Relaxed structures from a DFT study of the intrinsic stacking fault on (111) in a random zinc-blende Ga0.25In0.75As alloy

They can include metastable forms and reference structures, such as a clean host or a free molecule. Learned potentials proposed many of the starting structures, and made any amorphous part.

The alloy (72 As, 18 Ga and 54 In atoms), relaxed in r2SCAN:
144
Lattice="12.7214 -7.3447 0 0 14.6894 0 -2.1202 1.2241 20.7969" pbc="T T T"
In 8.493 -4.897 0.432
In 6.329 -1.178 0.414
In 2.185 -1.135 0.426
Ga 0.051 2.481 0.437
In 10.611 6.16 0.434
In 0.053 9.78 0.416
In 4.235 9.793 0.382
In 10.639 -1.254 0.5
Ga 4.22 2.425 0.478
In 8.42 2.416 0.508
Ga 2.124 6.043 0.453
In 6.303 6.034 0.475
As -0.027 2.491 2.919
As 2.089 6.094 2.925
As 4.348 2.342 3.002
As 4.285 9.788 3.023
As 2.315 -1.127 3.087
As 6.354 -1.102 3.082
As 10.43 -1.118 3.133
As 6.363 5.889 3.12
As 10.623 6.117 3.053
As 0.043 9.844 3.051
As 8.424 9.785 3.069
As 8.374 2.362 3.167
In 2.172 3.62 3.824
In 10.559 -3.633 3.924
In 0.062 0.032 3.865
Ga 4.337 0.031 3.941
Ga 6.333 3.536 3.926
In 10.566 3.644 3.914
In 4.243 7.286 3.859
In 8.451 7.294 3.933
In -0.027 7.358 3.895
In 6.343 -3.581 3.976
Ga 8.381 0.015 3.966
In 2.193 11.066 3.958
As 6.328 3.483 6.421
As 8.362 -0.062 6.467
As -0.007 0.05 6.491
As 4.365 -0.042 6.456
As 2.098 3.645 6.459
As 10.641 3.676 6.528
As 4.246 7.327 6.485
As 0.004 7.387 6.522
As 10.454 -3.573 6.565
As 6.337 -3.528 6.618
As 8.454 7.319 6.552
As 2.28 11.096 6.595
Ga 6.372 1.163 7.326
In 10.568 -6.071 7.411
Ga 4.279 -2.363 7.378
Ga 8.411 -2.397 7.353
In 2.193 1.176 7.351
In 10.518 1.198 7.361
In 4.249 4.848 7.366
In 8.431 4.81 7.363
In -0.018 4.911 7.382
In 6.342 8.631 7.373
In 0.061 12.279 7.408
In 2.156 8.582 7.45
As 8.474 -2.431 9.829
As 6.451 1.293 9.846
As 4.141 -2.368 9.866
As 10.602 -6.099 10.036
As 2.157 1.091 9.983
As 10.499 1.303 9.994
As 8.471 4.771 10.001
As 0.118 4.944 10.012
As 4.152 4.929 10.009
As 6.338 8.573 9.986
As 0.099 12.296 10.042
As 2.118 8.424 10.088
Ga 2.137 -1.233 10.791
In 6.339 -1.194 10.772
In 10.607 -1.205 10.782
In 4.258 2.428 10.831
Ga 8.458 2.436 10.786
In 8.445 -4.857 10.886
In 0.072 2.443 10.864
Ga 2.138 6.067 10.87
In 6.359 6.101 10.87
In 10.591 6.103 10.884
In -0.002 9.789 10.86
In 4.212 9.847 10.852
As 8.451 2.434 13.274
As 2.1 13.46 13.266
As 6.33 -1.349 13.43
As 10.584 -1.253 13.398
As 2.165 5.973 13.359
As 0.099 2.502 13.492
As 4.162 2.481 13.472
As 6.479 6.204 13.494
As 10.484 6.232 13.518
As 0.004 9.788 13.481
As 8.359 9.779 13.548
As 4.326 9.867 13.492
In 10.59 -3.701 14.312
In 0.022 0.007 14.319
In 4.199 -0.032 14.303
In 8.448 -0.015 14.252
Ga 2.132 3.647 14.282
In 6.36 3.696 14.266
In 10.558 3.701 14.31
In 0.038 7.272 14.261
In 4.248 7.344 14.274
Ga 8.461 7.413 14.324
Ga 6.337 11.026 14.34
In 2.14 11.06 14.339
As 6.207 -3.558 16.828
As 2.114 3.51 16.778
As 8.489 7.389 16.796
As 10.605 -3.66 16.924
As 8.494 0.037 16.88
As 6.395 3.662 16.885
As 0.034 7.289 16.887
As 4.195 7.317 16.9
As 0.123 -0.05 16.971
As 4.115 -0.059 16.954
As 10.759 3.755 16.955
As 2.12 11.144 16.989
Ga 4.183 -2.403 17.75
Ga 2.125 1.206 17.734
In 6.308 1.192 17.745
In 4.196 4.817 17.748
In 6.327 8.62 17.703
In 10.651 -6.132 17.773
In 8.436 -2.44 17.769
In 10.658 1.239 17.794
In 0.062 4.833 17.843
In 8.527 4.925 17.762
In 2.099 8.612 17.803
Ga 0.071 12.298 17.772
As 4.255 -2.429 20.237
As 2.136 1.39 20.241
As 6.302 8.541 20.347
As 0.01 12.313 20.251
As 10.622 -5.977 20.419
As 8.607 -2.515 20.415
As 6.402 1.197 20.366
As 4.1 4.786 20.395
As 8.46 4.885 20.398
As -1.992 8.472 20.436
As 1.998 8.479 20.441
As 0.035 4.867 20.517

The alloy (72 As, 18 Ga and 54 In atoms), relaxed in r2SCAN:
144
Lattice="12.7214 -7.3447 0 0 14.6894 0 0 -2.4482 20.7955" pbc="T T T"
Ga 2.187 -1.19 0.373
Ga 6.319 -1.236 0.427
Ga 4.243 2.352 0.42
In 6.358 6.097 0.427
In 0.027 9.837 0.398
In 4.286 9.918 0.443
In 8.456 -4.832 0.462
In 10.542 -1.268 0.522
In 0.038 2.422 0.469
In 8.409 2.365 0.491
In 2.16 6.092 0.452
In 10.624 6.123 0.469
As 2.11 -1.19 2.869
As 4.211 2.405 2.899
As 6.458 -1.323 2.969
As 0.04 9.787 3.026
As 8.474 -4.766 3.115
As 12.547 -4.794 3.111
As 8.486 2.218 3.131
As 6.411 6.095 3.06
As 10.56 6.109 3.097
As 2.155 6.151 3.079
As 4.428 9.9 3.1
As 10.494 -1.314 3.177
In 4.29 -0.059 3.816
In 12.707 -7.307 3.909
Ga 6.449 -3.626 3.942
Ga 8.444 -0.139 3.915
In 12.685 -0.025 3.915
In 6.355 3.592 3.874
In 10.59 3.611 3.93
In 2.095 3.659 3.891
In 2.18 11.059 3.87
Ga 10.51 -3.658 3.98
In 4.31 7.39 3.952
In 8.471 7.432 3.986
As 8.443 -0.193 6.414
As 6.484 -3.71 6.457
As 10.489 -3.735 6.476
As 4.213 -0.029 6.452
As 6.362 3.645 6.497
As 2.126 3.704 6.52
As 0.036 7.35 6.53
As 2.108 11.071 6.493
As 12.585 -7.245 6.555
As 10.579 3.641 6.55
As 4.399 7.423 6.591
As 8.461 7.488 6.626
Ga 8.494 -2.509 7.325
Ga 10.54 -6.071 7.352
In 4.311 -2.494 7.35
In 12.646 -2.474 7.363
In 10.545 1.135 7.362
In 2.105 1.235 7.394
In 6.364 1.167 7.37
In 8.463 4.953 7.368
In 12.685 4.951 7.414
In 2.18 8.608 7.403
Ga 6.398 8.654 7.372
In 4.272 4.909 7.452
As 10.598 -6.099 9.829
As 8.573 -2.374 9.844
As 6.258 8.652 9.859
As 4.274 -2.574 9.982
As 12.62 -2.366 9.998
As 10.588 1.104 10
As 2.236 1.275 10.023
As 6.266 1.258 10.014
As 8.454 4.9 9.984
As 12.72 4.926 10.039
As 2.216 8.628 10.036
As 4.231 4.75 10.091
In 8.458 -4.864 10.762
In 6.379 -1.243 10.828
Ga 10.579 -1.23 10.786
In 0.005 2.471 10.796
In 6.326 6.174 10.844
Ga 4.256 9.788 10.779
In 2.191 -1.225 10.873
Ga 4.255 2.394 10.887
In 8.475 2.428 10.872
In 12.71 2.435 10.881
In 2.117 6.123 10.863
In 10.56 6.163 10.883
As 10.581 -1.232 13.274
As 4.224 9.788 13.251
As 8.447 -5.025 13.418
As 12.706 -4.931 13.413
As 4.286 2.29 13.381
As 2.223 -1.171 13.502
As 6.291 -1.195 13.468
As 8.602 2.517 13.496
As 12.61 2.563 13.516
As 2.128 6.117 13.484
As 10.472 6.104 13.543
As 6.438 6.186 13.484
In 10.56 -3.683 14.237
In 12.703 -7.386 14.318
In 6.319 -3.704 14.291
Ga 4.265 -0.046 14.303
In 8.486 0.011 14.281
In 12.689 0.037 14.317
In 2.16 3.604 14.275
In 6.375 3.664 14.278
Ga 10.58 3.738 14.314
Ga 8.442 7.35 14.325
In 4.262 7.398 14.336
In 2.154 11.022 14.316
As 4.257 -0.196 16.805
As 10.604 3.719 16.783
As 8.305 7.465 16.81
As 12.71 -7.35 16.931
As 6.229 -3.723 16.94
As 10.592 -3.617 16.861
As 8.515 -0.028 16.904
As 2.155 3.641 16.904
As 6.331 3.648 16.904
As 0.167 7.447 16.964
As 4.242 7.507 16.985
As 2.258 10.968 16.967
In 10.532 -6.099 17.711
In 8.461 4.967 17.703
Ga 4.252 -2.505 17.808
In 8.407 -2.5 17.784
In 6.326 1.149 17.765
In 2.19 1.152 17.776
In 10.643 1.259 17.752
In 0.029 4.926 17.777
In 4.242 4.979 17.768
Ga 2.198 8.647 17.805
Ga 6.303 8.644 17.757
In 0.056 12.199 17.765
As 10.631 -6.146 20.34
As 6.383 -5.967 20.257
As 8.493 4.929 20.348
As 2.144 8.722 20.3
As 8.349 -2.553 20.419
As 4.264 -2.462 20.361
As 12.699 -2.474 20.41
As 2.258 1.127 20.42
As 6.232 1.127 20.413
As 10.533 1.203 20.383
As 4.249 4.976 20.394
As 0.124 12.168 20.41

The alloy (72 As, 18 Ga and 54 In atoms), relaxed in r2SCAN:
144
Lattice="12.7214 -7.3447 0 0 14.6894 0 2.1202 1.2241 20.7992" pbc="T T T"
In 2.157 -1.197 0.348
In 12.752 -4.909 0.434
In 6.373 -1.143 0.428
Ga 4.299 2.464 0.426
Ga 6.367 6.05 0.428
In 4.287 9.798 0.379
In 8.451 9.768 0.419
In 10.59 -1.17 0.49
In 12.682 2.425 0.485
Ga 8.455 2.452 0.503
In 10.528 6.034 0.505
In 2.163 6.094 0.497
As 4.22 2.466 2.909
As 6.333 6.094 2.906
As 8.59 2.362 3.019
As 4.274 9.846 3.02
As 2.159 13.45 2.985
As 12.677 -4.91 3.072
As 6.536 -1.134 3.09
As 10.607 -1.096 3.136
As 10.601 5.897 3.142
As 1.952 6.22 3.131
As 8.509 9.779 3.053
As 12.624 2.367 3.152
In 6.404 3.624 3.822
In 4.291 0.018 3.876
Ga 8.567 0.037 3.937
Ga 10.584 3.54 3.931
In 2.092 3.703 3.921
In 8.474 7.28 3.881
In 12.719 7.284 3.91
In 4.217 7.36 3.875
In 2.09 10.996 3.903
In 10.589 -3.594 3.977
Ga 12.639 0.025 3.982
In 6.413 11.062 3.965
As 10.576 3.481 6.424
As 12.612 -0.056 6.478
As 4.225 0.049 6.497
As 8.599 -0.041 6.455
As 6.331 3.647 6.457
As 8.487 7.323 6.501
As 12.708 7.316 6.535
As 4.249 7.388 6.507
As 2.166 11.024 6.519
As 10.58 -3.529 6.62
As 1.979 3.775 6.564
As 6.516 11.093 6.6
Ga 10.611 1.161 7.324
Ga 8.518 -2.365 7.374
Ga 12.655 -2.396 7.353
In 6.427 1.178 7.35
In 2.085 1.281 7.418
In 8.488 4.84 7.363
In 12.678 4.812 7.359
In 4.222 4.918 7.388
In 2.047 8.547 7.361
In 10.594 8.627 7.363
In 4.3 12.281 7.416
In 6.394 8.58 7.455
As 12.712 -2.43 9.831
As 10.687 1.29 9.843
As 8.375 -2.37 9.863
As 6.387 1.092 9.984
As 2.12 1.254 10.043
As 12.712 4.773 9.995
As 4.351 4.945 10.019
As 8.384 4.923 10.006
As 2.018 8.648 9.995
As 10.577 8.573 9.977
As 4.335 12.299 10.048
As 6.351 8.422 10.092
Ga 6.376 -1.231 10.795
In 10.574 -1.199 10.771
In 8.494 2.423 10.825
Ga 12.695 2.437 10.776
In 2.121 6.141 10.794
In 8.449 9.843 10.846
In 12.68 -4.856 10.889
In 4.312 2.448 10.885
Ga 6.374 6.065 10.874
In 10.594 6.098 10.851
In 4.235 9.792 10.863
In 2.107 13.455 10.884
As 6.351 -1.226 13.272
As 12.693 2.438 13.262
As 10.57 -1.359 13.429
As 6.408 5.971 13.364
As 2.108 6.094 13.413
As 4.351 2.506 13.518
As 8.409 2.475 13.464
As 10.722 6.199 13.471
As 4.245 9.797 13.482
As 8.565 9.86 13.488
As 2.009 13.591 13.517
As 12.601 -4.913 13.551
In 12.679 -0.01 14.239
In 10.6 3.698 14.249
Ga 10.572 -3.677 14.342
In 4.274 0.005 14.334
In 8.451 -0.03 14.314
In 2.107 3.641 14.326
Ga 6.396 3.648 14.301
In 4.287 7.283 14.266
In 8.497 7.335 14.266
Ga 12.692 7.407 14.316
In 2.073 11.06 14.292
In 6.384 11.062 14.341
As 10.435 -3.579 16.83
As 6.397 3.514 16.801
As 12.701 7.371 16.786
As 12.709 0.051 16.864
As 2.109 3.673 16.941
As 10.622 3.67 16.866
As 4.281 7.316 16.893
As 8.445 7.301 16.889
As 2.261 11.12 16.933
As 4.372 -0.06 16.99
As 8.37 -0.05 16.967
As 6.36 11.148 16.991
Ga 8.425 -2.396 17.747
In 12.651 -2.425 17.739
In 2.145 1.176 17.741
In 2.155 8.607 17.738
In 10.558 8.602 17.738
Ga 6.377 1.204 17.758
In 10.549 1.226 17.779
In 4.314 4.836 17.777
In 8.471 4.833 17.828
In 12.745 4.911 17.77
In 6.375 8.617 17.8
Ga 4.298 12.276 17.785
As 8.504 -2.38 20.232
As 6.385 1.385 20.266
As 4.223 12.219 20.269
As 12.716 -2.426 20.376
As 10.612 1.383 20.411
As 4.389 4.826 20.422
As 12.588 4.8 20.411
As 2.161 8.539 20.364
As 6.486 8.484 20.436
As 10.486 8.478 20.396
As 14.767 8.521 20.374
As 8.503 4.872 20.507

The alloy (72 As, 18 Ga and 54 In atoms), relaxed in r2SCAN:
144
Lattice="12.7214 -7.3447 0 0 14.6894 0 0 -2.4482 20.7968" pbc="T T T"
In 4.29 -2.414 0.356
Ga 2.21 1.238 0.403
Ga 6.305 1.225 0.437
In 8.428 4.893 0.429
In 2.148 8.532 0.415
In 6.363 8.569 0.417
In 0.057 12.28 0.424
In 10.644 -6.075 0.451
In 8.427 -2.431 0.488
In 10.523 1.22 0.463
In 0.015 4.838 0.461
Ga 4.245 4.814 0.454
As 6.482 1.129 2.937
As 2.174 1.181 2.892
As 4.236 4.903 2.929
As 4.412 -2.542 3.027
As 2.088 8.544 3.045
As 10.585 -5.96 3.089
As 12.56 -2.546 3.105
As 10.443 1.131 3.104
As 8.477 4.982 3.062
As 6.369 8.745 3.061
As 0.009 12.249 3.056
As 8.471 -2.469 3.156
In 4.306 -0.045 3.849
In 6.365 3.623 3.836
In 12.717 -7.281 3.905
Ga 8.443 -0.093 3.901
In 12.659 -0.042 3.909
In 2.098 3.645 3.851
In 10.573 3.644 3.916
In 4.281 7.371 3.913
In 2.181 11.025 3.9
Ga 10.519 -3.659 3.967
Ga 6.434 -3.649 3.961
In 8.465 7.456 3.978
As 8.449 -0.17 6.413
As 6.477 -3.728 6.477
As 10.481 -3.725 6.475
As 4.214 -0.023 6.487
As 6.375 3.642 6.473
As 2.118 3.706 6.494
As 10.586 3.655 6.546
As 0.038 7.348 6.532
As 2.12 11.053 6.524
As 12.579 -7.222 6.556
As 4.403 7.399 6.567
As 8.461 7.491 6.628
Ga 8.486 -2.498 7.318
Ga 10.533 -6.06 7.358
In 4.314 -2.495 7.371
In 12.642 -2.474 7.362
In 10.554 1.148 7.364
In 2.102 1.248 7.403
In 6.369 1.177 7.382
In 4.275 4.888 7.432
In 8.467 4.955 7.364
In 12.696 4.963 7.402
In 2.192 8.585 7.41
Ga 6.391 8.636 7.379
As 10.593 -6.098 9.832
As 8.568 -2.371 9.838
As 6.252 8.64 9.864
As 4.276 -2.58 10.003
As 12.618 -2.37 9.996
As 10.594 1.106 10.001
As 2.231 1.275 10.032
As 6.271 1.258 10.024
As 8.457 4.897 9.98
As 2.223 8.616 10.043
As 0.003 12.272 10.029
As 4.232 4.741 10.073
In 8.451 -4.863 10.758
In 6.381 -1.243 10.841
Ga 10.576 -1.23 10.78
In -0.001 2.472 10.801
In 6.324 6.163 10.84
Ga 4.256 9.781 10.795
In 2.19 -1.228 10.883
Ga 4.255 2.394 10.885
In 8.482 2.429 10.875
In 12.718 2.438 10.875
In 2.12 6.111 10.859
In 10.564 6.161 10.877
As 10.57 -1.227 13.268
As 4.224 9.782 13.271
As 8.443 -5.019 13.414
As 12.7 -4.919 13.418
As 4.286 2.299 13.377
As 2.224 -1.169 13.513
As 6.292 -1.191 13.482
As 8.611 2.528 13.497
As 12.619 2.569 13.51
As 2.129 6.112 13.478
As 10.484 6.108 13.536
As 6.44 6.182 13.478
In 10.551 -3.675 14.241
In 12.708 -7.373 14.323
In 6.317 -3.705 14.309
Ga 4.265 -0.032 14.302
In 8.485 0.025 14.288
In 12.685 0.036 14.293
In 2.159 3.603 14.279
In 6.379 3.663 14.278
Ga 10.593 3.743 14.315
Ga 8.451 7.347 14.303
In 4.263 7.38 14.34
In 2.156 11.022 14.336
As 4.253 -0.177 16.802
As 10.623 3.716 16.786
As 8.316 7.446 16.78
As 12.713 -7.337 16.938
As 10.579 -3.614 16.867
As 8.51 -0.011 16.912
As 2.15 3.632 16.908
As 6.339 3.632 16.904
As 0.16 7.432 16.935
As 6.226 -3.739 16.962
As 4.243 7.455 16.992
As 2.258 10.953 16.993
In 10.521 -6.1 17.701
In 10.658 1.254 17.748
In 8.47 4.954 17.687
Ga 6.311 8.6 17.722
Ga 4.249 -2.481 17.787
In 8.396 -2.481 17.78
In 6.32 1.149 17.796
In 2.188 1.159 17.805
In 0.025 4.925 17.767
In 4.249 4.927 17.8
Ga 2.195 8.604 17.78
In 0.064 12.217 17.77
As 6.378 8.552 20.191
As 10.563 -6.076 20.324
As 4.257 -2.33 20.308
As 8.521 4.908 20.322
As 2.156 8.554 20.25
As 12.687 -2.471 20.392
As 8.315 -2.387 20.405
As 0.15 -2.348 20.407
As 10.609 1.256 20.374
As 4.263 4.711 20.426
As 6.25 1.139 20.453
As 2.233 1.155 20.455

The alloy (72 As, 18 Ga and 54 In atoms), relaxed in r2SCAN:
144
Lattice="12.7214 -7.3447 0 0 14.6894 0 2.1202 1.2241 20.7989" pbc="T T T"
In 4.252 -2.401 0.311
In 10.653 -6.095 0.441
In 12.763 -2.457 0.441
In 8.433 -2.387 0.434
Ga 2.206 1.248 0.405
Ga 6.316 1.233 0.444
In 8.455 4.852 0.449
In 12.75 4.902 0.449
In 6.352 8.541 0.397
In 10.554 1.237 0.502
Ga 4.245 4.805 0.456
In 2.1 8.518 0.453
As 6.5 1.129 2.949
As 2.132 1.23 2.895
As 4.281 4.864 2.931
As 6.36 8.59 3.034
As 4.214 12.202 2.963
As 8.476 -2.291 3.076
As 12.707 -2.291 3.08
As 8.622 4.801 3.091
As 12.579 4.796 3.091
As 1.951 8.49 3.1
As 10.604 8.648 3.071
As 10.594 1.21 3.167
In 4.275 -0.004 3.829
Ga 8.536 0.024 3.922
In 6.408 3.604 3.858
In 2.106 3.704 3.882
In 4.198 7.332 3.875
In 8.5 7.313 3.901
In 12.726 7.319 3.871
In 2.075 10.99 3.905
In 10.591 -3.562 3.977
Ga 12.639 0.013 3.964
Ga 10.595 3.574 3.952
In 6.38 11.065 3.951
As 10.594 3.5 6.447
As 12.605 -0.057 6.473
As 4.231 0.038 6.467
As 8.59 -0.047 6.453
As 6.331 3.638 6.496
As 1.972 3.777 6.537
As 8.505 7.325 6.525
As 12.72 7.332 6.511
As 4.233 7.373 6.514
As 2.171 11.021 6.527
As 10.578 -3.522 6.627
As 6.513 11.086 6.593
Ga 10.607 1.165 7.318
Ga 8.511 -2.367 7.376
Ga 12.655 -2.393 7.351
In 6.421 1.163 7.361
In 2.1 1.283 7.397
In 8.492 4.841 7.381
In 12.697 4.835 7.367
In 4.212 4.906 7.4
In 2.039 8.544 7.368
In 6.389 8.569 7.443
In 10.612 8.635 7.371
In 4.305 12.28 7.414
As 12.718 -2.426 9.828
As 10.687 1.293 9.838
As 8.376 -2.374 9.864
As 6.39 1.085 9.995
As 2.127 1.256 10.024
As 12.718 4.784 10.003
As 4.35 4.944 10.03
As 8.391 4.925 10.025
As 10.589 8.574 9.984
As 2.016 8.65 10
As 4.341 12.298 10.046
As 6.354 8.417 10.082
Ga 6.378 -1.238 10.802
In 10.575 -1.196 10.763
In 8.496 2.421 10.834
Ga 12.693 2.442 10.774
In 2.12 6.144 10.801
In 8.451 9.837 10.842
In 12.693 -4.852 10.883
In 4.312 2.443 10.886
Ga 6.376 6.064 10.882
In 10.601 6.103 10.872
In 4.241 9.788 10.855
In 2.117 13.461 10.88
As 6.345 -1.24 13.278
As 12.683 2.439 13.261
As 10.559 -1.356 13.42
As 6.406 5.967 13.374
As 2.095 6.091 13.418
As 12.604 -4.91 13.542
As 4.342 2.498 13.517
As 8.405 2.471 13.475
As 10.727 6.202 13.495
As 4.249 9.783 13.473
As 8.562 9.852 13.484
As 2.016 13.59 13.511
In 12.666 -0.009 14.237
Ga 10.571 -3.675 14.321
In 4.277 0.001 14.344
In 8.438 -0.037 14.321
In 2.106 3.639 14.333
Ga 6.385 3.638 14.299
In 10.596 3.697 14.269
In 4.277 7.273 14.269
In 8.494 7.334 14.284
Ga 12.711 7.417 14.316
In 6.382 11.048 14.348
In 2.08 11.053 14.27
As 10.443 -3.572 16.803
As 6.379 3.503 16.799
As 12.747 7.395 16.786
As 12.695 0.054 16.863
As 2.115 3.674 16.949
As 10.626 3.674 16.89
As 4.268 7.307 16.897
As 8.451 7.314 16.913
As 2.282 11.113 16.905
As 4.386 -0.066 17.001
As 8.356 -0.061 16.977
As 6.363 11.13 17.001
Ga 8.433 -2.416 17.741
In 12.652 -2.427 17.725
In 12.78 4.925 17.718
In 2.141 8.61 17.725
In 10.591 8.617 17.702
In 2.192 1.191 17.783
Ga 6.375 1.203 17.788
In 10.528 1.215 17.774
In 4.311 4.835 17.798
In 8.443 4.83 17.799
In 6.353 8.603 17.812
Ga 4.307 12.271 17.782
As 8.49 -2.467 20.211
As 14.79 1.22 20.342
As 6.381 1.361 20.306
As 12.731 4.911 20.338
As 10.642 8.55 20.339
As 4.251 12.206 20.255
As 12.703 -2.404 20.353
As 2.281 1.296 20.422
As 10.459 1.331 20.399
As 4.353 4.83 20.447
As 6.346 8.381 20.441
As 8.377 4.816 20.458

The alloy (72 As, 18 Ga and 54 In atoms), relaxed in r2SCAN:
144
Lattice="12.7214 -7.3447 0 0 14.6894 0 -2.1202 1.2241 20.7929" pbc="T T T"
In 4.259 -2.368 0.338
In 10.652 -6.106 0.44
In 8.419 -2.391 0.437
Ga 2.25 1.221 0.435
In 0.053 4.85 0.427
In 2.142 8.539 0.418
In 6.358 8.551 0.407
In 0.066 12.265 0.42
Ga 6.275 1.242 0.476
In 10.518 1.225 0.472
Ga 4.277 4.783 0.479
In 8.402 4.856 0.452
As 2.296 1.121 2.944
As 4.251 -2.287 3.004
As 6.342 1.206 3.017
As 4.383 4.802 2.969
As 2.115 8.591 3.049
As 6.366 8.663 3.043
As -0.018 12.193 3.047
As 10.599 -6.111 3.068
As 8.456 -2.296 3.077
As 10.432 1.133 3.113
As 8.326 4.806 3.094
As 0.042 4.858 3.059
In 0.067 0 3.86
Ga 4.322 0.018 3.888
Ga 8.371 0.02 3.919
In 2.209 3.599 3.859
Ga 6.335 3.559 3.879
In 10.536 3.635 3.914
In -0.04 7.342 3.919
In 4.268 7.302 3.856
In 8.446 7.314 3.92
In 6.337 -3.556 3.973
In 10.565 -3.62 3.951
In 2.179 11.067 3.953
As 4.361 -0.053 6.427
As 8.348 -0.051 6.442
As 6.338 3.485 6.394
As 0.005 0.043 6.494
As 2.106 3.636 6.495
As 10.643 3.681 6.535
As 4.264 7.311 6.49
As 8.461 7.322 6.548
As -0.012 7.391 6.548
As 10.441 -3.555 6.589
As 6.334 -3.526 6.623
As 2.288 11.088 6.595
Ga 6.362 1.166 7.304
In 10.577 -6.066 7.401
Ga 4.277 -2.363 7.376
Ga 8.398 -2.378 7.359
In 2.203 1.163 7.364
In 10.498 1.204 7.368
In 4.263 4.838 7.378
In 8.431 4.815 7.36
In -0.018 4.912 7.398
In 2.164 8.569 7.44
In 6.35 8.632 7.376
In 0.069 12.275 7.412
As 8.467 -2.417 9.834
As 6.444 1.298 9.828
As 4.137 -2.366 9.864
As 10.603 -6.093 10.027
As 2.156 1.086 9.996
As 10.489 1.304 10
As 8.468 4.776 9.998
As 0.112 4.945 10.029
As 4.155 4.93 10.022
As 6.34 8.577 9.988
As 0.098 12.293 10.044
As 2.117 8.421 10.08
In 6.331 -1.186 10.77
In 10.601 -1.202 10.802
In 4.26 2.426 10.833
Ga 8.448 2.44 10.78
In 4.208 9.845 10.844
Ga 2.136 13.451 10.798
In 8.449 -4.849 10.881
In 0.07 2.442 10.874
Ga 2.137 6.068 10.878
In 6.362 6.106 10.876
In 10.592 6.109 10.876
In -0.003 9.784 10.854
As 8.449 2.438 13.266
As 2.107 13.447 13.273
As 6.327 -1.352 13.425
As 10.579 -1.25 13.421
As 2.169 5.97 13.369
As 0.104 2.499 13.504
As 4.174 2.474 13.473
As 6.494 6.203 13.498
As 10.498 6.239 13.509
As 0.008 9.78 13.476
As 8.368 9.781 13.543
As 4.326 9.855 13.482
In 10.592 -3.702 14.331
In 0.037 0.002 14.329
In 4.2 -0.037 14.309
In 8.431 -0.006 14.254
Ga 2.145 3.639 14.283
In 6.365 3.698 14.274
In 10.562 3.706 14.286
In 0.04 7.271 14.278
In 4.259 7.335 14.276
Ga 8.477 7.417 14.321
In 2.143 11.044 14.342
Ga 6.333 11.017 14.321
As 6.194 -3.571 16.803
As 2.131 3.5 16.777
As 8.509 7.398 16.794
As 10.595 -3.659 16.947
As 8.446 0.062 16.883
As 6.392 3.674 16.894
As 10.754 3.769 16.927
As 0.02 7.302 16.91
As 4.211 7.31 16.902
As 0.14 -0.061 16.984
As 4.107 -0.067 16.961
As 2.12 11.12 16.994
In 8.403 -2.427 17.725
In 6.346 8.617 17.696
Ga 4.18 12.272 17.739
In 10.679 -6.139 17.781
Ga 2.133 1.202 17.759
In 6.262 1.216 17.778
In 10.62 1.264 17.757
In 0.078 4.827 17.811
In 4.197 4.82 17.768
In 8.533 4.936 17.751
In 2.116 8.59 17.813
Ga 0.074 12.277 17.764
As 0.039 12.222 20.23
As 4.235 12.227 20.211
As 2.148 1.361 20.272
As 6.399 8.55 20.331
As 8.452 -2.41 20.351
As 10.562 1.216 20.379
As -1.94 1.317 20.421
As 6.174 1.329 20.404
As 4.129 4.796 20.42
As 8.483 4.932 20.379
As 2.13 8.361 20.443
As 0.139 4.809 20.464
